Relaxed point defects in MoN2Zn (P63mc)

Each is one defect in a periodic cell, named by the atoms that it adds and removes. Nearby atoms may have rearranged, and its site needn't be the most stable one. Unless it was free, the lattice is the bulk crystal's, which may come from another functional.

One N vacancy (Mo24N47Zn24, charge -3), loosely relaxed in r2SCAN:
95
Lattice="8.781 5.0697 0 0 10.1394 0 0 0 11.2686" pbc="T T T"
Mo 1.491 2.553 0.04
Mo 8.78 15.173 0.039
Mo 7.285 7.624 0.054
N 4.361 4.211 1.268
N 1.505 4.315 1.271
N 2.924 6.762 1.25
N 5.753 6.754 1.272
N 1.518 9.217 1.274
N 4.413 9.281 1.265
N 7.272 9.384 1.271
N 3.024 11.823 1.273
N 5.851 11.831 1.251
N 8.778 11.861 1.268
N 7.26 14.283 1.271
Zn 1.251 0.969 2.33
Zn 7.523 6.043 2.338
Zn 8.776 8.209 2.337
Zn 2.845 3.331 2.478
Zn 5.834 3.396 2.473
Zn 1.439 5.924 2.473
Zn 4.386 5.896 2.473
Zn 5.932 8.406 2.48
Zn 0.002 8.544 2.477
Zn 2.946 8.467 2.475
Zn 4.386 10.959 2.475
Zn 7.331 10.997 2.474
N 1.46 0.848 4.3
N 0 3.379 4.303
N 7.319 5.917 4.303
N 2.932 3.387 4.361
N 5.852 3.379 4.364
N 1.464 5.919 4.363
N 4.384 5.919 4.364
N 2.927 8.446 4.365
N 5.847 8.455 4.363
N 4.395 10.988 4.365
N 7.311 10.989 4.365
N 8.779 13.514 4.361
Mo 1.453 2.533 5.549
Mo 8.778 5.081 5.549
Mo 4.388 2.537 5.573
Mo 2.928 5.071 5.574
Mo 5.863 5.078 5.556
Mo 1.462 7.606 5.573
Mo 4.389 7.608 5.575
Mo 7.328 7.6 5.552
Mo 2.916 10.147 5.556
Mo 5.851 10.139 5.576
Mo 8.78 10.128 5.557
Mo 7.318 12.675 5.574
N 1.444 0.857 6.886
N 0 3.362 6.881
N 2.921 3.38 6.899
N 5.861 3.387 6.898
N 1.462 5.906 6.898
N 4.401 5.92 6.898
N 7.333 5.924 6.882
N 5.857 8.448 6.901
N 2.919 8.459 6.896
N 4.378 10.988 6.895
N 7.319 10.974 6.897
N 8.78 13.526 6.899
Zn 2.899 1.692 8.132
Zn 1.446 4.206 8.133
Zn 4.398 4.234 8.112
Zn 7.325 4.249 8.133
Zn 2.927 6.764 8.1
Zn 5.884 6.762 8.135
Zn 1.449 9.318 8.132
Zn 4.382 9.302 8.113
Zn 7.332 9.269 8.135
Zn 5.851 11.829 8.099
Zn 8.777 11.82 8.111
Zn 8.78 6.761 8.235
N 1.432 4.229 10.014
N 4.384 4.227 9.989
N 7.298 4.248 10.013
N 5.858 6.741 10.016
N 2.92 6.762 9.972
N 1.476 9.312 10.012
N 4.392 9.294 9.989
N 7.334 9.301 10.016
N 2.916 11.811 10.011
N 5.849 11.835 9.971
N 8.777 11.834 9.989
N 8.772 6.762 10.148
Mo 2.917 5.082 11.193
Mo 5.837 5.065 11.223
Mo 1.467 7.605 11.193
Mo 4.382 7.598 11.191
Mo 2.937 10.136 11.221
Mo 5.855 10.153 11.191
Mo 8.775 10.157 11.223
Mo 4.393 12.67 11.193
Mo 7.303 12.675 11.192

One N vacancy (Mo24N47Zn24, charge -1, atomic moments summing to 1.8 μB), loosely relaxed in r2SCAN:
95
Lattice="8.781 5.0697 0 0 10.1394 0 0 0 11.2686" pbc="T T T"
N 1.471 4.243 1.283
N 4.383 4.22 1.271
N 2.921 6.759 1.267
N 5.825 6.761 1.285
N 1.469 9.28 1.283
N 4.389 9.293 1.267
N 7.301 9.314 1.284
N 2.943 11.829 1.283
N 5.852 11.831 1.268
N 8.779 11.837 1.272
N 7.305 14.345 1.284
Zn 1.301 0.938 2.374
Zn 7.473 6.012 2.372
Zn 8.773 8.267 2.371
Zn 2.915 3.372 2.483
Zn 5.859 3.398 2.48
Zn 1.446 5.899 2.48
Zn 4.403 5.912 2.479
Zn 5.852 8.444 2.481
Zn 2.913 8.467 2.479
Zn 4.368 10.981 2.479
Zn 7.323 10.969 2.479
Zn 8.777 13.534 2.484
N 1.461 0.849 4.313
N 0.002 3.378 4.309
N 7.321 5.917 4.31
N 2.936 3.388 4.364
N 1.467 5.917 4.366
N 4.386 5.92 4.366
N 0 8.441 4.365
N 2.926 8.446 4.366
N 5.845 8.457 4.363
N 4.395 10.991 4.366
N 7.313 10.989 4.366
N 5.856 13.518 4.367
Mo -0.001 0.009 5.549
Mo 1.458 2.534 5.548
Mo 7.324 7.603 5.549
Mo 4.392 2.539 5.576
Mo 0 5.063 5.557
Mo 2.93 5.072 5.576
Mo 5.862 5.077 5.557
Mo 1.464 7.603 5.578
Mo 4.392 7.609 5.577
Mo 2.922 10.146 5.557
Mo 5.854 10.14 5.577
Mo 7.32 12.673 5.578
N 1.453 0.854 6.879
N 0.001 3.369 6.876
N 2.923 3.38 6.898
N 5.859 3.387 6.898
N 1.462 5.91 6.899
N 4.398 5.919 6.899
N 7.33 5.923 6.876
N 5.859 8.449 6.897
N 0.001 8.457 6.898
N 2.924 8.458 6.898
N 4.384 10.987 6.897
N 7.321 10.978 6.9
Zn 2.909 1.693 8.116
Zn 1.452 4.214 8.117
Zn 4.396 4.233 8.117
Zn 7.324 4.245 8.116
Zn 2.927 6.764 8.11
Zn 5.876 6.76 8.118
Zn 1.456 9.314 8.116
Zn 4.389 9.3 8.117
Zn 7.332 9.28 8.119
Zn 5.853 11.834 8.109
Zn 8.78 11.827 8.116
Zn 0 1.692 8.164
N 1.441 4.238 10.003
N 4.385 4.224 10.003
N 7.295 4.235 10.001
N 5.844 6.745 10.003
N 2.916 6.759 9.994
N 1.473 9.304 10
N 4.387 9.294 10.002
N 7.324 9.306 10.005
N 2.925 11.815 10
N 5.85 11.836 9.993
N 8.776 11.834 10.002
N 8.774 6.763 10.066
Mo 1.484 2.551 11.24
Mo 2.922 5.074 11.211
Mo 5.85 5.072 11.221
Mo 1.46 7.611 11.211
Mo 4.38 7.598 11.208
Mo 7.289 7.616 11.243
Mo 2.92 10.141 11.219
Mo 5.85 10.148 11.209
Mo 8.773 10.145 11.221
Mo 4.387 12.671 11.211
Mo 7.309 12.678 11.211
Mo 8.774 15.182 11.239

One N vacancy (Mo24N47Zn24, charge -2, atomic moments summing to 0.9 μB), loosely relaxed in r2SCAN:
95
Lattice="8.781 5.0697 0 0 10.1394 0 0 0 11.2686" pbc="T T T"
Mo 1.504 2.522 0.005
Mo 7.26 7.617 0.015
N 1.48 4.249 1.286
N 4.377 4.221 1.269
N 2.91 6.759 1.26
N 5.749 6.765 1.269
N 1.49 9.265 1.291
N 4.4 9.291 1.258
N 7.271 9.356 1.271
N 3.012 11.823 1.28
N 5.859 11.842 1.259
N 8.778 11.843 1.274
N 7.306 14.354 1.296
Zn 1.316 0.962 2.345
Zn 7.469 6.07 2.352
Zn 8.751 8.216 2.353
Zn 2.891 3.352 2.48
Zn 5.853 3.41 2.474
Zn 1.439 5.898 2.476
Zn 4.376 5.904 2.48
Zn 5.897 8.426 2.482
Zn 0.002 8.487 2.481
Zn 2.937 8.471 2.474
Zn 4.397 10.964 2.479
Zn 7.325 10.984 2.479
N 1.464 0.845 4.302
N 0.002 3.378 4.306
N 7.32 5.915 4.304
N 2.938 3.386 4.363
N 1.466 5.913 4.365
N 4.385 5.916 4.367
N 0 8.435 4.364
N 2.928 8.442 4.364
N 5.845 8.453 4.363
N 4.398 10.985 4.367
N 7.313 10.987 4.367
N 5.855 13.516 4.364
Mo 0 0.007 5.544
Mo 1.457 2.532 5.546
Mo 7.327 7.6 5.549
Mo 0 5.058 5.558
Mo 2.927 5.069 5.577
Mo 5.864 5.075 5.557
Mo 1.464 7.601 5.575
Mo 4.39 7.605 5.577
Mo 2.921 10.142 5.556
Mo 5.855 10.137 5.578
Mo 4.393 12.674 5.575
Mo 7.32 12.672 5.577
N 1.448 0.853 6.88
N 0.003 3.362 6.878
N 2.923 3.378 6.898
N 5.861 3.385 6.899
N 1.46 5.905 6.9
N 4.399 5.917 6.9
N 7.334 5.921 6.878
N 5.859 8.445 6.899
N 0 8.453 6.898
N 2.921 8.455 6.896
N 4.383 10.985 6.897
N 7.321 10.974 6.901
Zn 2.906 1.691 8.118
Zn 1.449 4.208 8.13
Zn 4.398 4.232 8.115
Zn 7.325 4.246 8.128
Zn 2.924 6.76 8.106
Zn 5.881 6.759 8.123
Zn 1.452 9.312 8.123
Zn 4.385 9.297 8.109
Zn 7.333 9.272 8.127
Zn 5.854 11.83 8.105
Zn 8.778 11.82 8.121
Zn 0 1.691 8.198
N 1.429 4.228 10.012
N 4.382 4.234 9.997
N 7.3 4.254 10.01
N 5.837 6.745 10.005
N 2.905 6.756 9.985
N 1.469 9.308 10.004
N 4.389 9.299 9.988
N 7.33 9.311 10.009
N 2.93 11.821 10
N 5.86 11.846 9.983
N 8.772 11.835 10.004
N 8.771 6.768 10.104
Mo 4.399 2.541 11.201
Mo 2.91 5.071 11.206
Mo 5.839 5.084 11.224
Mo 1.458 7.609 11.208
Mo 4.365 7.602 11.195
Mo 2.937 10.145 11.215
Mo 8.768 10.14 11.225
Mo 5.853 10.156 11.194
Mo 7.311 12.69 11.21
Mo 0.013 10.127 11.263

One Mo vacancy (Mo23N48Zn24, charge -4, atomic moments summing to 1.7 μB), loosely relaxed in r2SCAN:
95
Lattice="8.781 5.0697 0 0 10.1394 0 0 0 11.2686" pbc="T T T"
N 2.915 1.687 1.274
N 7.175 4.15 1.336
N 4.351 4.207 1.265
N 1.472 4.269 1.269
N 2.97 6.73 1.272
N 5.881 6.746 1.261
N 0 6.786 1.268
N 8.775 6.92 1.337
N 1.596 9.218 1.34
N 4.437 9.277 1.272
N 7.316 9.344 1.266
N 5.822 11.803 1.268
Zn 1.342 0.779 2.359
Zn 7.436 5.848 2.361
Zn 8.779 13.664 2.361
Zn 2.883 3.354 2.463
Zn 5.827 3.368 2.497
Zn 4.448 5.898 2.458
Zn 1.454 5.972 2.46
Zn 2.954 8.437 2.493
Zn 5.9 8.412 2.457
Zn 8.779 8.48 2.496
Zn 4.34 10.966 2.462
Zn 7.324 11.041 2.46
N 1.468 0.852 4.312
N 7.306 5.923 4.312
N 8.778 13.514 4.313
N 2.925 3.387 4.358
N 5.827 3.366 4.373
N 1.464 5.916 4.357
N 4.389 5.916 4.357
N 2.948 8.439 4.374
N 5.853 8.451 4.356
N 8.78 8.48 4.373
N 4.392 10.984 4.358
N 7.312 10.985 4.357
Mo 8.776 5.072 5.526
Mo 1.458 2.535 5.561
Mo 4.382 2.534 5.58
Mo 2.926 5.074 5.575
Mo 5.857 5.068 5.561
Mo 1.462 7.61 5.561
Mo 4.393 7.603 5.582
Mo 7.321 7.606 5.561
Mo 2.922 10.14 5.562
Mo 5.852 10.139 5.575
Mo 8.778 10.148 5.581
Mo 7.316 12.682 5.561
N 1.45 0.838 6.872
N 0 3.375 6.895
N 2.921 3.381 6.902
N 5.858 3.383 6.894
N 1.459 5.925 6.904
N 4.399 5.912 6.904
N 7.33 5.909 6.867
N 5.86 8.444 6.903
N 0.001 8.465 6.872
N 2.918 8.455 6.901
N 4.382 10.984 6.903
N 7.315 10.992 6.904
Zn 2.904 1.681 8.12
Zn 1.447 4.203 8.125
Zn 4.409 4.223 8.124
Zn 5.876 6.748 8.122
Zn 2.911 6.777 8.121
Zn 4.366 9.3 8.123
Zn 7.327 9.279 8.123
Zn 5.863 11.855 8.125
Zn 8.777 11.855 8.124
Zn 0.002 1.618 8.164
Zn 7.377 4.26 8.16
Zn 1.395 9.333 8.176
N 2.884 1.673 9.996
N 7.161 4.15 9.995
N 4.347 4.205 10.002
N 1.463 4.262 10.002
N 2.966 6.741 9.997
N 5.917 6.727 9.999
N 8.766 6.927 10.001
N 1.58 9.223 10.022
N 4.422 9.278 9.998
N 7.316 9.348 10
N 5.82 11.812 10.002
N 8.779 11.89 10
Mo 4.353 2.514 11.211
Mo 1.439 2.552 11.203
Mo 5.847 5.004 11.184
Mo 0.001 5.119 11.21
Mo 2.924 5.072 11.218
Mo 1.518 7.638 11.196
Mo 4.43 7.584 11.21
Mo 7.38 7.647 11.183
Mo 2.925 10.105 11.202
Mo 5.851 10.142 11.218
Mo 7.277 12.695 11.199

One Mo vacancy (Mo23N48Zn24, charge -3, atomic moments summing to 0.9 μB), loosely relaxed in r2SCAN:
95
Lattice="8.781 5.0697 0 0 10.1394 0 0 0 11.2686" pbc="T T T"
N 2.908 1.686 1.263
N 7.173 4.148 1.335
N 4.349 4.206 1.262
N 1.47 4.273 1.264
N 2.971 6.731 1.269
N 5.886 6.742 1.253
N 8.774 6.919 1.335
N 1.587 9.221 1.336
N 4.436 9.275 1.267
N 7.314 9.348 1.265
N 5.817 11.802 1.263
N 8.779 11.861 1.256
Zn 1.356 0.788 2.361
Zn 7.423 5.855 2.361
Zn 8.776 13.644 2.364
Zn 2.878 3.355 2.463
Zn 5.824 3.367 2.5
Zn 4.448 5.897 2.459
Zn 1.454 5.974 2.46
Zn 2.951 8.437 2.493
Zn 5.899 8.412 2.458
Zn 8.778 8.481 2.498
Zn 4.338 10.963 2.462
Zn 7.321 11.045 2.461
N 1.467 0.85 4.315
N 7.312 5.92 4.314
N 8.779 13.516 4.316
N 0.002 3.409 4.375
N 2.927 3.386 4.358
N 5.83 3.366 4.376
N 1.465 5.917 4.357
N 4.391 5.915 4.357
N 2.948 8.439 4.375
N 5.856 8.451 4.356
N 4.392 10.984 4.358
N 7.315 10.986 4.358
Mo 8.78 5.072 5.531
Mo 1.46 2.535 5.563
Mo 4.384 2.533 5.582
Mo 2.927 5.074 5.573
Mo 5.859 5.069 5.563
Mo 1.464 7.61 5.562
Mo 4.397 7.603 5.581
Mo 7.322 7.604 5.563
Mo 2.923 10.139 5.563
Mo 5.855 10.139 5.574
Mo 8.78 10.147 5.582
Mo 7.317 12.681 5.564
N 1.45 0.838 6.875
N 0.001 3.376 6.9
N 2.921 3.38 6.904
N 5.856 3.382 6.898
N 1.461 5.924 6.904
N 4.401 5.913 6.903
N 7.333 5.909 6.874
N 5.861 8.444 6.901
N 0.001 8.467 6.875
N 2.921 8.454 6.9
N 4.384 10.983 6.903
N 7.317 10.993 6.905
Zn 2.904 1.677 8.119
Zn 1.454 4.209 8.126
Zn 4.405 4.229 8.123
Zn 5.877 6.749 8.124
Zn -0.001 6.787 8.123
Zn 2.918 6.775 8.12
Zn 4.372 9.296 8.122
Zn 7.321 9.28 8.122
Zn 5.863 11.846 8.125
Zn 0.001 1.646 8.161
Zn 7.351 4.247 8.153
Zn 1.416 9.32 8.166
N 2.876 1.673 9.996
N 4.347 4.204 10.003
N 7.171 4.155 10.005
N 1.462 4.268 10.003
N 2.97 6.739 9.997
N 5.922 6.722 10.002
N 8.767 6.91 10.015
N 1.572 9.225 10.022
N 4.422 9.275 10
N 7.316 9.35 10
N 5.815 11.81 10.003
N 8.775 11.898 10.002
Mo 4.348 2.514 11.21
Mo 1.426 2.559 11.199
Mo 5.848 4.999 11.184
Mo 2.925 5.073 11.218
Mo 1.529 7.644 11.194
Mo 4.433 7.582 11.209
Mo 7.383 7.655 11.186
Mo 2.922 10.097 11.199
Mo 5.85 10.141 11.217
Mo 8.779 10.193 11.21
Mo 7.265 12.7 11.195

One Mo vacancy (Mo23N48Zn24, charge -5, atomic moments summing to 0.8 μB), loosely relaxed in r2SCAN:
95
Lattice="8.781 5.0697 0 0 10.1394 0 0 0 11.2686" pbc="T T T"
N 2.917 1.686 1.273
N 0.001 1.847 1.339
N 7.184 4.149 1.34
N 4.35 4.207 1.275
N 1.473 4.269 1.274
N 2.959 6.729 1.272
N 0.001 6.775 1.274
N 5.86 6.758 1.272
N 1.604 9.217 1.346
N 4.435 9.286 1.272
N 7.314 9.342 1.274
N 5.822 11.803 1.275
Zn 1.346 0.777 2.348
Zn 7.434 5.851 2.342
Zn 0.004 8.591 2.347
Zn 2.885 3.349 2.46
Zn 5.83 3.372 2.493
Zn 4.439 5.897 2.457
Zn 1.452 5.968 2.459
Zn 2.958 8.434 2.491
Zn 5.896 8.419 2.456
Zn 8.778 8.477 2.493
Zn 4.341 10.971 2.46
Zn 7.325 11.039 2.459
N 1.469 0.854 4.306
N 7.306 5.923 4.301
N 8.778 13.514 4.305
N 0 3.411 4.37
N 2.927 3.386 4.357
N 5.83 3.367 4.371
N 1.466 5.917 4.357
N 4.387 5.917 4.354
N 2.95 8.437 4.372
N 5.853 8.453 4.354
N 4.391 10.984 4.357
N 7.314 10.982 4.357
Mo 8.778 5.074 5.518
Mo 1.459 2.534 5.557
Mo 4.386 2.534 5.579
Mo 0.001 5.077 5.58
Mo 2.927 5.073 5.573
Mo 5.857 5.071 5.557
Mo 1.46 7.614 5.556
Mo 4.393 7.605 5.579
Mo 7.321 7.603 5.556
Mo 2.919 10.139 5.557
Mo 5.852 10.139 5.573
Mo 7.319 12.679 5.557
N 1.45 0.839 6.87
N 0.002 3.371 6.897
N 2.923 3.378 6.902
N 5.865 3.385 6.896
N 1.461 5.927 6.901
N 4.399 5.914 6.899
N 7.331 5.909 6.866
N 5.86 8.444 6.899
N 0 8.467 6.87
N 2.917 8.456 6.899
N 4.38 10.983 6.9
N 7.318 10.991 6.903
Zn 2.904 1.679 8.125
Zn 1.452 4.204 8.123
Zn 4.412 4.229 8.125
Zn 5.875 6.748 8.122
Zn 2.91 6.781 8.125
Zn 4.363 9.299 8.125
Zn 7.326 9.273 8.125
Zn 5.865 11.85 8.123
Zn 8.778 11.855 8.124
Zn 0.002 1.611 8.18
Zn 7.382 4.263 8.179
Zn 1.386 9.338 8.186
N 2.886 1.674 10
N 4.354 4.213 9.999
N 7.188 4.156 10.02
N 1.464 4.262 9.998
N 2.954 6.74 10
N 5.904 6.732 9.998
N 8.778 6.912 10.019
N 1.593 9.223 10.022
N 4.423 9.286 10
N 7.311 9.336 10
N 5.823 11.816 9.997
N 8.776 11.878 9.999
Mo 4.361 2.522 11.21
Mo 1.424 2.558 11.2
Mo 5.851 5.027 11.193
Mo 2.925 5.072 11.217
Mo 1.498 7.628 11.197
Mo 4.422 7.588 11.21
Mo 7.353 7.632 11.192
Mo 2.925 10.101 11.197
Mo 5.853 10.146 11.217
Mo 8.78 10.178 11.21
Mo 7.278 12.7 11.201

One interstitial N atom (Mo24N49Zn24, charge +1), loosely relaxed in r2SCAN:
97
Lattice="8.781 5.0697 0 0 10.1394 0 0 0 11.2686" pbc="T T T"
N 1.475 9.232 1.237
N 2.978 11.833 1.237
N 1.474 4.201 1.291
N 4.397 4.206 1.29
N 0.01 6.748 1.29
N 2.927 6.74 1.283
N 5.856 6.749 1.293
N 8.754 6.766 1.274
N 4.387 9.285 1.278
N 7.318 9.28 1.293
N 5.861 11.822 1.283
N 7.333 14.351 1.291
Zn 1.467 10.97 2.227
Zn 2.931 3.359 2.517
Zn 1.465 5.902 2.503
Zn 4.384 5.895 2.502
Zn 7.299 5.896 2.503
Zn 0.009 8.441 2.518
Zn 2.925 8.426 2.479
Zn 5.851 8.439 2.495
Zn 8.78 8.461 2.505
Zn 4.4 10.979 2.478
Zn 7.321 10.983 2.502
Zn 5.856 13.506 2.503
N 1.855 1.382 4.127
N 1.191 10.364 4.13
N 5.841 3.374 4.396
N 2.965 3.484 4.416
N 1.453 5.917 4.397
N 4.39 5.921 4.394
N 7.281 5.896 4.399
N 2.963 8.398 4.368
N 5.862 8.437 4.383
N 8.772 8.481 4.399
N 4.449 10.965 4.368
N 7.306 10.974 4.394
N 8.703 13.425 4.417
Mo 2.965 10.11 5.517
Mo 4.403 2.548 5.6
Mo 1.465 2.639 5.619
Mo 2.934 5.1 5.618
Mo 5.832 5.067 5.61
Mo 1.451 7.576 5.602
Mo 4.395 7.6 5.595
Mo 7.319 7.596 5.598
Mo 5.857 10.126 5.594
Mo 8.763 10.146 5.612
Mo 7.29 12.646 5.62
Mo 8.689 15.146 5.622
N 1.463 10.979 6.822
N 2.946 3.393 6.941
N 5.837 3.37 6.933
N 1.457 5.922 6.934
N 4.385 5.931 6.933
N 7.289 5.909 6.941
N 5.856 8.441 6.916
N 2.915 8.467 6.891
N 8.766 8.463 6.943
N 4.363 10.974 6.89
N 7.293 10.97 6.934
N 8.772 13.486 6.944
Zn 0.003 1.678 8.117
Zn 1.466 4.225 8.147
Zn 4.4 4.232 8.148
Zn 2.924 6.764 8.138
Zn 5.849 6.765 8.149
Zn 1.476 9.32 8.111
Zn 4.396 9.288 8.125
Zn 7.31 9.29 8.149
Zn 2.905 11.799 8.111
Zn 5.843 11.822 8.139
Zn 8.775 11.811 8.149
Zn 7.313 14.355 8.147
N 1.464 4.222 10.021
N 4.397 4.226 10.021
N 2.934 6.742 10.014
N 5.852 6.748 10.025
N 8.78 6.75 10.001
N 1.461 9.276 9.99
N 4.405 9.277 10.005
N 7.318 9.285 10.026
N 2.935 11.823 9.989
N 5.861 11.816 10.014
N 8.775 11.809 10.022
N 7.31 14.349 10.021
Mo 1.472 2.53 11.205
Mo 0.002 5.057 11.237
Mo 2.932 5.057 11.232
Mo 5.858 5.059 11.238
Mo 1.468 7.581 11.208
Mo 4.391 7.591 11.229
Mo 7.316 7.593 11.224
Mo 2.938 10.12 11.191
Mo 5.859 10.128 11.23
Mo 4.402 12.67 11.21
Mo 7.321 12.66 11.233
Mo 8.778 15.19 11.206

One interstitial N atom (Mo24N49Zn24, charge -1), loosely relaxed in r2SCAN:
97
Lattice="8.781 5.0697 0 0 10.1394 0 0 0 11.2686" pbc="T T T"
N 8.777 6.762 0.887
N 2.885 1.689 1.213
N 1.439 4.191 1.214
N 7.334 4.263 1.215
N 5.894 6.758 1.212
N 1.444 9.333 1.214
N 7.339 9.261 1.212
N 4.38 4.22 1.27
N 0 6.773 1.266
N 2.926 6.761 1.285
N 4.398 9.291 1.266
N 5.853 11.83 1.286
N 8.779 6.761 2.246
Zn 2.836 3.337 2.457
Zn 5.824 3.384 2.467
Zn 1.442 5.946 2.466
Zn 4.371 5.893 2.466
Zn 5.938 8.403 2.453
Zn 2.949 8.455 2.464
Zn 4.404 10.961 2.466
Zn 7.334 11.017 2.465
Zn 8.778 13.644 2.459
Zn 7.139 5.832 2.601
Zn 8.773 8.647 2.599
Zn 1.638 10.901 2.6
N 5.872 8.438 4.349
N 2.913 3.371 4.352
N 5.852 3.386 4.359
N 1.456 5.912 4.357
N 4.397 5.906 4.358
N 0.002 8.467 4.353
N 2.931 8.458 4.357
N 4.386 10.976 4.358
N 7.329 10.981 4.357
N 0.001 3.428 4.461
N 7.277 5.89 4.463
N 1.505 10.96 4.463
Mo 1.467 2.537 5.602
Mo 0.003 5.092 5.609
Mo 2.922 5.068 5.563
Mo 5.836 5.056 5.608
Mo 1.468 7.607 5.562
Mo 4.396 7.599 5.562
Mo 7.316 7.607 5.603
Mo 0.001 10.135 5.603
Mo 2.948 10.126 5.61
Mo 5.862 10.136 5.562
Mo 4.388 12.668 5.562
Mo 7.318 12.676 5.561
N 0.002 3.407 6.932
N 2.934 3.381 6.896
N 1.475 5.94 6.899
N 4.366 5.906 6.898
N 7.295 5.899 6.932
N 0.002 8.442 6.895
N 2.949 8.427 6.898
N 5.851 8.449 6.893
N 1.491 10.968 6.933
N 4.42 10.975 6.898
N 7.312 11.008 6.898
N 5.837 13.494 6.898
Zn 0.003 1.688 8.021
Zn 1.478 4.242 8.087
Zn 4.386 4.217 8.116
Zn 0.003 6.767 8.116
Zn 2.929 6.757 8.128
Zn 5.833 6.756 8.088
Zn 1.477 9.273 8.087
Zn 4.402 9.287 8.116
Zn 7.309 9.312 8.087
Zn 2.953 11.828 8.088
Zn 5.857 11.827 8.127
Zn 7.309 14.342 8.087
N 8.776 6.761 9.858
N 4.376 4.222 9.994
N 1.471 4.287 9.953
N 5.793 6.742 9.955
N 2.923 6.761 10.006
N 1.501 9.258 9.953
N 4.399 9.29 9.994
N 7.302 9.355 9.953
N 2.98 11.814 9.955
N 5.847 11.832 10.006
N 8.777 11.844 9.995
N 7.27 14.327 9.953
Mo 1.478 2.548 11.077
Mo 7.298 7.616 11.074
Mo 8.777 15.19 11.082
Mo 4.389 2.535 11.208
Mo 2.92 5.074 11.207
Mo 5.846 5.065 11.183
Mo 1.467 7.609 11.206
Mo 4.387 7.602 11.206
Mo 2.928 10.136 11.181
Mo 5.857 10.144 11.205
Mo 8.778 10.147 11.184
Mo 7.308 12.677 11.206

One interstitial N atom (Mo24N49Zn24, charge -3), loosely relaxed in r2SCAN:
97
Lattice="8.781 5.0697 0 0 10.1394 0 0 0 11.2686" pbc="T T T"
N 0.002 1.725 1.189
N -0.001 6.753 1.247
N 5.853 6.759 1.245
N 1.496 9.275 1.19
N 7.285 14.343 1.18
N 1.466 4.216 1.275
N 4.398 4.23 1.273
N 2.918 6.764 1.274
N 4.382 9.297 1.275
N 7.315 9.283 1.27
N 2.928 11.828 1.254
N 5.863 11.83 1.274
Zn 2.946 3.374 2.495
Zn 5.898 3.408 2.488
Zn 1.452 5.893 2.499
Zn 4.376 5.933 2.495
Zn 7.255 5.955 2.472
Zn 0 8.379 2.474
Zn 8.778 8.402 2.491
Zn 2.887 8.47 2.496
Zn 5.826 8.45 2.497
Zn 1.501 11.002 2.482
Zn 4.396 11.004 2.499
Zn 7.321 10.963 2.493
N 8.75 5.057 3.366
N 2.955 3.411 4.381
N 5.858 3.382 4.374
N 1.481 5.873 4.385
N 4.347 5.924 4.381
N 7.007 6.104 4.389
N 0.011 8.09 4.39
N 2.929 8.446 4.383
N 8.779 8.446 4.378
N 5.825 8.483 4.383
N 7.303 10.941 4.379
N 4.431 10.989 4.385
N 1.758 11.151 4.395
Mo 8.771 5.071 5.152
Mo 1.505 2.573 5.597
Mo 0.003 5.046 5.604
Mo 2.93 5.066 5.611
Mo 5.798 5.085 5.589
Mo 1.482 7.549 5.604
Mo 4.373 7.615 5.607
Mo 7.276 7.649 5.596
Mo 5.858 10.138 5.611
Mo 2.983 10.15 5.604
Mo 7.308 12.618 5.59
Mo 4.412 12.683 5.602
N 0.002 3.381 6.939
N 2.939 3.387 6.943
N 1.473 5.896 6.947
N 4.38 5.913 6.947
N 7.31 5.919 6.864
N 0.001 8.44 6.868
N 2.932 8.447 6.946
N 1.486 10.996 6.891
N 4.409 10.986 6.943
N 7.316 10.973 6.944
N 5.856 13.519 6.934
N 5.846 8.461 6.951
Zn 0.001 1.597 8.058
Zn 1.45 4.207 8.123
Zn 4.413 4.211 8.122
Zn 7.398 4.273 8.056
Zn 5.883 6.743 8.101
Zn 0.001 6.796 8.1
Zn 2.928 6.78 8.124
Zn 1.382 9.343 8.059
Zn 4.371 9.288 8.125
Zn 7.337 9.285 8.122
Zn 2.9 11.812 8.109
Zn 5.858 11.853 8.12
N 2.933 1.696 9.992
N 1.467 4.235 10.003
N 4.377 4.218 10
N 7.305 4.22 9.953
N 2.931 6.754 10.003
N 5.847 6.764 9.986
N 8.779 6.771 9.955
N 1.469 9.291 9.956
N 4.395 9.292 10.004
N 7.313 9.305 10
N 5.842 11.82 10
N 8.779 11.822 9.985
Mo 0 0.001 11.185
Mo 1.46 2.538 11.188
Mo 2.929 5.071 11.219
Mo 5.847 5.064 11.182
Mo 1.466 7.605 11.185
Mo 4.391 7.602 11.211
Mo 7.32 7.609 11.184
Mo 2.926 10.137 11.188
Mo 5.852 10.138 11.218
Mo 8.78 10.136 11.212
Mo 4.391 12.673 11.215
Mo 7.309 12.673 11.184
